Relaxed structures from a DFT study of HfCp2Me2 adsorbed on α-cristobalite SiO2(101) with 2.4 OSiMe3 and 2.4 OH per nm²

They can include metastable forms and reference structures, such as a clean host or a free molecule. Learned potentials proposed many of the starting structures, and made any amorphous part.

A slab (C24H64HfO64Si36), relaxed in r2SCAN+rVV10 with the first 40 atoms held:
189
Lattice="12.8567 0 0 -2.0524 12.6918 0 0 0 33" pbc="T T F"
H 7.08 2.814 5
H 3.353 5.987 5
H -0.375 9.16 5
H 8.755 12.333 5
H 1.73 0.184 5.474
H 10.859 3.357 5.474
H 7.132 6.53 5.474
H 3.405 9.703 5.474
O 5.86 1.102 6.332
O 2.133 4.275 6.332
O 11.262 7.448 6.332
O 7.535 10.621 6.332
Si 6.589 2.542 6.355
Si 2.862 5.715 6.355
Si -0.866 8.888 6.355
Si 8.264 12.061 6.355
Si 2.254 0.294 6.843
O 9.267 0.518 6.773
Si 11.383 3.467 6.843
O 5.539 3.691 6.773
Si 7.656 6.64 6.843
O 1.812 6.864 6.773
Si 3.929 9.813 6.843
O 10.941 10.037 6.773
O 0 2.816 6.898
O 9.129 5.989 6.898
O 5.402 9.162 6.898
O 1.675 12.335 6.898
Si 5.232 0.017 7.345
O 2.383 1.84 7.29
Si 1.505 3.19 7.345
O 11.512 5.013 7.29
Si 10.634 6.363 7.345
O 7.785 8.186 7.29
Si 6.907 9.536 7.345
O 4.058 11.358 7.29
O 7.806 2.577 7.414
O 4.078 5.75 7.414
O 0.351 8.923 7.414
O 9.48 12.096 7.414
Si 9.104 1.722 7.836
Si 5.377 4.891 7.847
Si 1.649 8.069 7.838
O 10.41 2.671 7.867
O 6.682 5.844 7.866
O 2.957 9.016 7.865
Si 10.778 11.235 7.854
O -0.774 12.19 7.865
O 5.276 0.636 8.836
O 10.669 6.995 8.831
O 6.953 10.149 8.845
O 1.516 3.8 8.852
O 8.88 1.12 9.31
O 5.181 4.296 9.334
O 1.431 7.487 9.322
O 10.587 10.642 9.346
O 9.592 5.077 10.243
O 5.87 8.226 10.245
O 2.091 11.419 10.23
Si 4.822 0.193 10.318
O 0.459 1.9 10.304
Si 10.236 6.559 10.322
Si 6.503 9.71 10.332
Si 1.107 3.379 10.361
O 11.08 0.564 10.671
O 7.364 3.762 10.748
O 3.63 6.939 10.679
Si 9.585 1.158 10.757
Si 5.855 4.329 10.803
Si 2.136 7.535 10.771
O -0.123 10.094 10.807
Si -1.629 10.676 10.834
O 3.722 1.232 10.878
O 9.129 7.585 10.894
O 5.384 10.731 10.895
O 0.011 4.394 10.987
O 6.089 0.229 11.314
Si 12.537 0.886 11.3
O 9.679 2.669 11.332
O 2.394 3.433 11.334
Si 8.863 4.062 11.275
O 11.521 6.612 11.293
Si 5.104 7.234 11.271
Si 1.38 10.431 11.303
O 5.912 5.84 11.386
O 2.209 9.042 11.364
O 7.746 9.758 11.358
O -1.554 12.191 11.404
O 8.701 0.244 11.739
O 4.981 3.399 11.785
O 1.271 6.61 11.758
O 10.323 9.769 11.814
Si 5.298 12.051 11.829
Si 3.626 2.52 11.851
Si -0.093 5.753 11.863
Si 8.986 8.862 11.883
O 12.438 1.491 12.803
O 8.903 4.649 12.787
O 5.058 7.848 12.771
O 1.433 11.069 12.794
H 12.088 2.381 12.907
H 4.695 8.731 12.899
H 1.075 11.953 12.927
H 8.452 5.478 12.97
O 3.39 2 13.353
O -0.309 5.437 13.427
O 8.729 8.337 13.373
H 0.032 8.534 13.386
O 5.121 11.629 13.369
H 7.571 2.053 13.609
H 11.211 8.252 13.844
H 5.88 1.637 13.891
H 3.938 4.959 14.193
C -0.617 8.19 14.195
H 9.798 0.268 14.324
C 6.878 1.607 14.33
H 0.964 3.668 14.388
H 2.314 6.835 14.439
H 6.403 9.861 14.392
H 6.967 6.017 14.529
H 5.289 3.955 14.717
Si -0.117 6.48 14.722
Si 5.349 12.558 14.74
Si 3.195 2.677 14.868
C 4.249 4.213 14.929
Si 8.136 8.154 14.911
H 0.847 2.032 15.042
H -0.498 8.9 15.018
C 1.383 2.98 15.123
H 8.615 5.68 15.099
H 5.696 8.428 15.131
H 6.88 2.251 15.213
C 7.764 6.353 15.201
C 6.554 9.1 15.157
C 7.16 12.613 15.18
C 1.658 6.56 15.268
H 7.563 11.653 15.502
H 2.018 5.623 15.69
H 3.266 11.674 15.688
H 10.626 5.761 15.805
H 4.217 4.687 15.913
H 9.694 9.824 15.857
H 3.268 0.476 15.994
H 9.364 0.634 15.996
H 1.76 7.333 16.036
C 4.297 11.744 16.039
H 4.824 1.298 16.149
C 3.746 1.447 16.145
H 1.196 3.382 16.122
C 11.682 5.764 16.076
H 10.314 8.199 16.14
C 9.407 8.8 16.111
H 6.569 9.595 16.13
H 7.38 6.23 16.218
H 4.652 10.73 16.225
H 9.006 3.155 16.326
H 11.983 4.729 16.257
H 11.404 2.259 16.455
H 11.795 6.32 17.011
H 4.298 12.273 16.994
H 3.453 1.802 17.137
H 8.979 8.814 17.117
C 8.66 3.265 17.343
H 9.24 12.456 17.421
H 7.092 1.692 17.525
C 11.634 1.961 17.466
C 11.594 0.642 17.97
C 7.638 2.511 17.965
H 9.897 4.954 18.107
H 6.646 12.226 18.07
C 9.127 4.22 18.284
C 12.053 2.816 18.52
H 12.192 3.884 18.455
C 6.775 12.645 19.074
Hf 9.801 1.974 19.154
C 11.98 0.68 19.328
C 7.482 2.988 19.284
C 8.394 4.048 19.479
H 5.782 12.676 19.535
H 7.381 11.925 19.637
C 12.274 2.018 19.665
H 6.809 2.587 20.026
H 9.958 12.529 20.001
H 8.527 4.607 20.392
H -0.277 2.374 20.636
C 9.814 2.15 21.388
H 10.374 1.319 21.831
H 8.792 2.11 21.78
H 10.263 3.073 21.771

A slab (C24H64HfO64Si36), relaxed in r2SCAN+rVV10 with the first 40 atoms held:
189
Lattice="12.8567 0 0 -2.0524 12.6918 0 0 0 33" pbc="T T F"
H 7.08 2.814 5
H 3.353 5.987 5
H -0.375 9.16 5
H 8.755 12.333 5
H 1.73 0.184 5.474
H 10.859 3.357 5.474
H 7.132 6.53 5.474
H 3.405 9.703 5.474
O 5.86 1.102 6.332
O 2.133 4.275 6.332
O 11.262 7.448 6.332
O 7.535 10.621 6.332
Si 6.589 2.542 6.355
Si 2.862 5.715 6.355
Si -0.866 8.888 6.355
Si 8.264 12.061 6.355
Si 2.254 0.294 6.843
O 9.267 0.518 6.773
Si 11.383 3.467 6.843
O 5.539 3.691 6.773
Si 7.656 6.64 6.843
O 1.812 6.864 6.773
Si 3.929 9.813 6.843
O 10.941 10.037 6.773
O 0 2.816 6.898
O 9.129 5.989 6.898
O 5.402 9.162 6.898
O 1.675 12.335 6.898
Si 5.232 0.017 7.345
O 2.383 1.84 7.29
Si 1.505 3.19 7.345
O 11.512 5.013 7.29
Si 10.634 6.363 7.345
O 7.785 8.186 7.29
Si 6.907 9.536 7.345
O 4.058 11.358 7.29
O 7.806 2.577 7.414
O 4.078 5.75 7.414
O 0.351 8.923 7.414
O 9.48 12.096 7.414
Si 9.104 1.724 7.834
Si 1.647 8.068 7.834
O 10.412 2.67 7.866
Si 5.376 4.89 7.853
O 6.681 5.845 7.865
O 2.956 9.015 7.866
Si 10.778 11.235 7.851
O -0.773 12.19 7.865
O 5.268 0.64 8.835
O 1.54 3.807 8.844
O 10.694 6.99 8.829
O 6.918 10.139 8.861
O 8.879 1.134 9.312
O 5.19 4.3 9.347
O 1.41 7.472 9.309
O 10.587 10.636 9.338
O 9.598 5.05 10.205
O 2.164 11.395 10.249
Si 4.858 0.188 10.329
O 0.52 1.854 10.25
Si 1.129 3.348 10.338
Si 10.255 6.525 10.308
O 5.886 8.219 10.293
Si 6.527 9.701 10.372
O 11.11 0.594 10.62
O 3.632 6.909 10.616
Si 9.611 1.17 10.745
Si 2.134 7.488 10.745
O -0.082 10.104 10.747
O 7.361 3.77 10.777
Si 5.847 4.324 10.827
Si -1.597 10.657 10.81
O 3.753 1.202 10.922
O 0.002 4.338 10.945
O 9.147 7.551 10.868
O 5.43 10.697 11.032
O 6.155 0.238 11.283
Si 12.569 0.875 11.257
O 9.677 2.673 11.348
O 2.399 3.409 11.328
Si 8.87 4.072 11.276
O 11.531 6.561 11.292
Si 5.077 7.218 11.274
O 7.813 9.737 11.348
Si 1.416 10.394 11.283
O 5.892 5.833 11.422
O 2.219 8.99 11.351
O -1.55 12.166 11.4
O 8.77 0.223 11.728
O 1.283 6.545 11.727
O 4.972 3.389 11.806
Si -0.083 5.686 11.839
O 10.396 9.715 11.792
Si 3.62 2.504 11.88
Si 9.047 8.825 11.862
Si 5.342 12.081 11.876
O 12.479 1.5 12.75
O 8.937 4.706 12.767
O 4.927 7.847 12.766
H 4.483 8.7 12.815
O 1.457 10.986 12.792
H 12.107 2.381 12.858
H 8.52 5.559 12.927
H 1.059 11.844 12.964
H 7.609 2.25 13.326
O 8.834 8.268 13.346
O 3.347 2.011 13.374
O -0.281 5.32 13.391
H 0.258 8.422 13.523
O 5.145 11.837 13.455
H 5.963 1.943 13.874
H 11.408 8.148 13.88
H 9.978 0.294 14.141
C 7.011 1.909 14.174
H 2.405 6.475 14.288
C -0.438 8.048 14.279
H 7.096 10.381 14.348
H 6.748 6.281 14.449
H 0.997 3.497 14.493
H 5.897 9.114 14.57
Si 7.555 0.209 14.698
Si -0.014 6.29 14.727
Si 8.186 8.245 14.875
H -0.137 12.325 14.88
H 0.394 1.939 15.046
Si 2.86 1.916 14.955
H 7.159 2.638 14.975
C 6.836 9.511 14.951
C 9.386 0.281 15.059
H -0.355 8.713 15.143
H 1.61 12.242 15.137
C 1.18 2.68 15.191
H 8.28 5.762 15.187
C 1.797 6.237 15.167
C 7.513 6.54 15.189
C 2.76 0.107 15.391
H 9.598 1.214 15.591
H 4.362 3.785 15.576
H 2.117 5.269 15.553
H 10.707 5.596 15.73
H 7.688 12.151 15.682
H 2.013 6.986 15.933
H 9.956 9.659 15.879
C 4.112 2.812 16.009
H 6.678 9.843 15.979
H 5.042 2.254 16.118
C 11.751 5.577 16.053
H 10.314 7.951 16.14
C 9.511 8.687 16.105
H 3.497 12.422 16.091
H 1.093 3.077 16.206
H 12.019 4.535 16.236
H 7.025 6.519 16.169
H 4.21 8.327 16.218
C 4.574 12.281 16.188
H 4.761 11.213 16.321
H 1.999 9.569 16.36
H 0.537 12.672 16.464
H 3.703 2.983 17.009
H 11.824 6.108 17.005
H 6.954 0.108 17.094
H 3.999 5.826 17.15
H 9.068 8.745 17.104
C 4.501 7.992 17.202
C 1.699 9.604 17.397
H 0.045 8.116 17.499
C 4.409 6.668 17.685
H 1.434 5.797 17.99
C 0.657 8.856 17.99
C 5.073 8.791 18.228
H 5.282 9.848 18.171
H 3.066 11.14 18.261
C 2.258 10.439 18.401
C 1.69 6.16 18.991
C 4.915 6.648 19.003
Hf 2.825 8.095 19.046
C 5.333 7.954 19.336
C 0.575 9.22 19.352
H 2.282 5.371 19.47
H 0.75 6.252 19.545
C 1.555 10.204 19.604
H 4.942 5.789 19.657
H -0.096 8.793 20.081
H 5.747 8.264 20.282
H 1.753 10.67 20.556
C 3.045 8.181 21.275
H 3.578 7.296 21.639
H 3.592 9.054 21.648
H 2.06 8.198 21.753

A slab (C24H64HfO64Si36), relaxed in r2SCAN+rVV10 with the first 40 atoms held:
189
Lattice="12.8567 0 0 -2.0524 12.6918 0 0 0 33" pbc="T T F"
H 7.08 2.814 5
H 3.353 5.987 5
H -0.375 9.16 5
H 8.755 12.333 5
H 1.73 0.184 5.474
H 10.859 3.357 5.474
H 7.132 6.53 5.474
H 3.405 9.703 5.474
O 5.86 1.102 6.332
O 2.133 4.275 6.332
O 11.262 7.448 6.332
O 7.535 10.621 6.332
Si 6.589 2.542 6.355
Si 2.862 5.715 6.355
Si -0.866 8.888 6.355
Si 8.264 12.061 6.355
Si 2.254 0.294 6.843
O 9.267 0.518 6.773
Si 11.383 3.467 6.843
O 5.539 3.691 6.773
Si 7.656 6.64 6.843
O 1.812 6.864 6.773
Si 3.929 9.813 6.843
O 10.941 10.037 6.773
O 0 2.816 6.898
O 9.129 5.989 6.898
O 5.402 9.162 6.898
O 1.675 12.335 6.898
Si 5.232 0.017 7.345
O 2.383 1.84 7.29
Si 1.505 3.19 7.345
O 11.512 5.013 7.29
Si 10.634 6.363 7.345
O 7.785 8.186 7.29
Si 6.907 9.536 7.345
O 4.058 11.358 7.29
O 7.806 2.577 7.414
O 4.078 5.75 7.414
O 0.351 8.923 7.414
O 9.48 12.096 7.414
Si 9.104 1.723 7.835
Si 5.376 4.892 7.847
Si 1.649 8.069 7.84
O 10.411 2.671 7.866
O 6.682 5.844 7.866
O 2.957 9.016 7.865
Si 10.778 11.235 7.854
O -0.774 12.19 7.865
O 5.279 0.633 8.837
O 10.673 6.995 8.831
O 6.936 10.15 8.845
O 1.517 3.802 8.85
O 8.88 1.129 9.312
O 5.178 4.297 9.334
O 1.435 7.485 9.326
O 10.586 10.638 9.344
O 9.638 5.044 10.229
O 2.132 11.39 10.229
Si 4.849 0.17 10.321
O 0.509 1.874 10.303
Si 10.263 6.535 10.322
O 5.904 8.198 10.25
Si 6.519 9.691 10.337
Si 1.134 3.362 10.36
O 11.103 0.587 10.639
O 7.382 3.771 10.713
O 3.645 6.943 10.67
Si 9.599 1.151 10.753
Si 5.867 4.315 10.796
Si 2.145 7.522 10.774
O -0.106 10.096 10.779
Si -1.618 10.661 10.826
O 3.741 1.19 10.9
O 9.147 7.537 10.918
O 5.398 10.682 10.95
O 0.034 4.359 11.006
O 6.129 0.208 11.301
Si 12.555 0.877 11.292
O 2.438 3.424 11.309
Si 8.874 4.057 11.265
O 11.556 6.591 11.281
Si 5.117 7.22 11.274
O 7.789 9.744 11.327
Si 1.392 10.418 11.299
O 9.665 2.652 11.362
O 5.908 5.818 11.403
O 2.205 9.021 11.383
O -1.56 12.17 11.412
O 8.744 0.197 11.72
Si 3.65 2.497 11.846
O 5.017 3.357 11.773
O 1.3 6.576 11.759
O 10.358 9.727 11.804
Si 5.327 12.031 11.846
Si -0.069 5.727 11.869
Si 9.009 8.839 11.876
O 12.45 1.482 12.793
O 8.889 4.684 12.762
O 5.071 7.841 12.773
O 1.428 11.064 12.787
H 12.06 2.355 12.905
H 8.46 5.535 12.892
H 4.7 8.721 12.893
H 1.074 11.951 12.911
O 3.388 1.999 13.352
H 7.559 2.054 13.409
O -0.297 5.412 13.43
O 8.726 8.338 13.368
H 0.037 8.487 13.427
O 5.154 11.666 13.401
H 11.2 8.222 13.838
H 5.899 1.703 13.888
H 3.82 4.992 14.081
C 6.936 1.681 14.226
C -0.639 8.148 14.218
H 9.874 0.418 14.305
H 0.913 3.627 14.392
H 6.421 9.925 14.36
H 6.865 6.104 14.46
H 5.222 4.054 14.588
H 2.268 6.821 14.581
Si 5.423 12.662 14.723
Si 3.182 2.712 14.846
C 4.182 4.286 14.833
Si -0.166 6.431 14.75
Si 8.111 8.179 14.899
H -0.536 8.855 15.044
C 9.289 0.039 15.146
H 0.853 1.993 15.052
H 7.048 2.378 15.057
C 1.363 2.956 15.123
H 8.482 5.682 15.055
C 6.564 9.181 15.143
C 7.658 6.388 15.16
H 5.682 8.54 15.155
C 1.582 6.518 15.376
H 7.653 11.766 15.439
H 10.534 5.685 15.696
H 4.162 4.797 15.799
H 1.94 5.581 15.797
H 9.733 9.784 15.816
H 3.381 11.819 15.822
H 9.429 0.729 15.985
C 11.57 5.692 16.041
H 3.322 0.561 16.051
H 4.873 1.403 16.131
H 1.179 3.364 16.121
H 10.283 8.143 16.14
C 9.402 8.78 16.098
H 6.615 9.709 16.098
C 4.425 11.941 16.114
C 3.794 1.542 16.151
H 11.862 4.657 16.237
H 7.24 6.265 16.165
H 1.638 7.278 16.161
H 4.807 10.957 16.39
H 6.079 3.519 16.8
H 8.718 4.005 16.807
H 11.618 6.243 16.984
H 4.461 12.58 17
H 3.527 1.933 17.138
H 8.983 8.841 17.105
C 6.787 3.164 17.531
C 8.173 3.44 17.548
H 5.292 5.874 17.736
H 9.283 6.283 17.787
H 7.086 7.656 18.503
C 6.483 2.384 18.669
C 8.725 2.824 18.701
H 4.507 4.632 18.705
C 5.251 5.437 18.741
C 8.876 6.358 18.783
H 5.501 2.044 18.959
H 9.764 2.837 18.99
C 7.731 7.096 19.162
C 7.679 2.168 19.387
H 4.868 6.218 19.407
Hf 7.214 4.653 19.504
C 9.407 5.749 19.949
H 10.29 5.131 19.995
H 7.771 1.623 20.314
C 7.55 6.935 20.553
C 8.587 6.112 21.041
H 6.737 7.34 21.136
H 5.68 3.242 21.4
C 6.475 3.987 21.512
H 6.061 4.835 22.069
H 8.713 5.792 22.064
H 7.241 3.535 22.151

A slab (C24H64HfO64Si36), relaxed in r2SCAN+rVV10 with the first 40 atoms held:
189
Lattice="12.8567 0 0 -2.0524 12.6918 0 0 0 33" pbc="T T F"
H 7.08 2.814 5
H 3.353 5.987 5
H -0.375 9.16 5
H 8.755 12.333 5
H 1.73 0.184 5.474
H 10.859 3.357 5.474
H 7.132 6.53 5.474
H 3.405 9.703 5.474
O 5.86 1.102 6.332
O 2.133 4.275 6.332
O 11.262 7.448 6.332
O 7.535 10.621 6.332
Si 6.589 2.542 6.355
Si 2.862 5.715 6.355
Si -0.866 8.888 6.355
Si 8.264 12.061 6.355
Si 2.254 0.294 6.843
O 9.267 0.518 6.773
Si 11.383 3.467 6.843
O 5.539 3.691 6.773
Si 7.656 6.64 6.843
O 1.812 6.864 6.773
Si 3.929 9.813 6.843
O 10.941 10.037 6.773
O 0 2.816 6.898
O 9.129 5.989 6.898
O 5.402 9.162 6.898
O 1.675 12.335 6.898
Si 5.232 0.017 7.345
O 2.383 1.84 7.29
Si 1.505 3.19 7.345
O 11.512 5.013 7.29
Si 10.634 6.363 7.345
O 7.785 8.186 7.29
Si 6.907 9.536 7.345
O 4.058 11.358 7.29
O 7.806 2.577 7.414
O 4.078 5.75 7.414
O 0.351 8.923 7.414
O 9.48 12.096 7.414
Si 9.104 1.722 7.835
Si 5.376 4.892 7.846
Si 1.649 8.069 7.839
O 10.41 2.671 7.866
O 6.682 5.844 7.866
O 2.957 9.015 7.865
Si 10.778 11.235 7.853
O -0.774 12.19 7.865
O 5.288 0.634 8.836
O 10.675 6.997 8.83
O 6.934 10.15 8.846
O 1.515 3.804 8.85
O 8.881 1.125 9.312
O 5.177 4.295 9.332
O 1.435 7.485 9.324
O 10.587 10.639 9.343
O 9.628 5.057 10.228
O 2.14 11.389 10.223
Si 4.853 0.17 10.319
O 0.496 1.882 10.298
Si 10.263 6.543 10.322
O 5.909 8.206 10.266
Si 6.523 9.699 10.342
Si 1.129 3.366 10.36
O 11.099 0.579 10.646
O 7.38 3.765 10.712
O 3.649 6.944 10.662
Si 9.598 1.153 10.753
Si 5.866 4.313 10.794
Si 2.149 7.523 10.77
O -0.1 10.101 10.772
Si -1.61 10.668 10.822
O 3.739 1.19 10.886
O 9.152 7.553 10.914
O 0.033 4.364 11.012
O 5.405 10.694 10.955
O 6.124 0.211 11.31
Si 12.553 0.879 11.29
O 9.675 2.66 11.348
O 2.433 3.42 11.31
Si 8.873 4.059 11.26
O 11.555 6.594 11.283
Si 5.117 7.218 11.277
O 7.797 9.759 11.327
Si 1.399 10.42 11.293
O 5.909 5.816 11.4
O 2.21 9.023 11.379
O -1.549 12.179 11.403
O 8.737 0.216 11.73
Si 3.648 2.493 11.837
O 5.014 3.357 11.771
O 1.304 6.579 11.756
O 10.367 9.74 11.805
Si -0.068 5.734 11.873
Si 9.017 8.853 11.874
Si 5.326 12.04 11.855
O 12.452 1.482 12.792
O 8.886 4.676 12.76
O 5.058 7.826 12.781
O 1.434 11.069 12.78
H 12.056 2.351 12.907
H 8.444 5.518 12.903
H 4.691 8.707 12.904
H 1.081 11.956 12.902
O 3.391 1.984 13.341
O -0.29 5.432 13.437
O 8.737 8.354 13.368
H 0.068 8.509 13.399
O 5.154 11.671 13.409
H 7.625 2.093 13.522
H 11.236 8.256 13.835
H 5.95 1.711 13.924
H 3.832 4.976 14.078
C -0.599 8.181 14.201
H 9.902 0.337 14.298
C 6.975 1.679 14.297
H 0.925 3.63 14.38
H 6.402 9.877 14.39
H 2.311 6.832 14.524
H 5.23 4.031 14.59
H 6.953 6.061 14.594
Si -0.129 6.466 14.746
Si 5.446 12.641 14.745
Si 3.184 2.691 14.835
C 4.188 4.264 14.827
Si 8.159 8.19 14.91
H 8.64 5.715 15.022
H -0.48 8.895 15.02
H 0.845 2.001 15.052
C 1.369 2.957 15.114
C 7.265 12.671 15.149
H 7.05 2.336 15.166
C 7.801 6.386 15.207
H 5.713 8.448 15.154
C 6.569 9.124 15.162
C 1.635 6.544 15.332
H 7.657 11.697 15.445
H 4.156 4.768 15.796
H 1.984 5.602 15.752
H 10.592 5.753 15.777
H 9.744 9.862 15.792
H 3.401 11.806 15.843
H 3.395 0.512 15.973
H 9.486 0.671 15.98
C 3.793 1.516 16.138
H 1.192 3.375 16.109
C 11.641 5.757 16.077
H 1.713 7.306 16.113
H 10.334 8.236 16.137
C 9.439 8.854 16.088
H 6.588 9.636 16.126
C 4.446 11.923 16.137
H 4.879 1.45 16.181
H 11.93 4.723 16.28
H 7.51 6.257 16.253
H 4.82 10.939 16.422
H 6.267 3.971 16.667
H 8.922 4.057 17.039
H 11.718 6.316 17.012
H 4.48 12.567 17.019
H 3.439 1.845 17.119
H 5.313 6.274 17.136
H 9.026 8.915 17.098
C 6.801 3.581 17.519
C 8.201 3.614 17.709
H 9.216 6.519 18.041
C 5.437 6.445 18.195
H 6.978 8.049 18.26
C 6.223 2.939 18.646
H 5.173 2.741 18.796
C 6.3 7.395 18.786
C 8.486 3.004 18.95
H 3.995 5.011 19.112
C 9.061 6.199 19.077
C 4.74 5.782 19.238
H 9.911 5.557 19.333
H 9.463 2.912 19.399
C 7.269 2.579 19.524
Hf 7.139 5.106 19.451
H 9.12 7.098 19.7
C 6.144 7.315 20.186
H 7.156 2.092 20.48
C 5.176 6.326 20.466
H 6.696 7.885 20.918
H 4.848 6.022 21.448
C 7.483 4.718 21.631
H 8.405 4.146 21.777
H 6.682 4.157 22.126
H 7.587 5.664 22.174
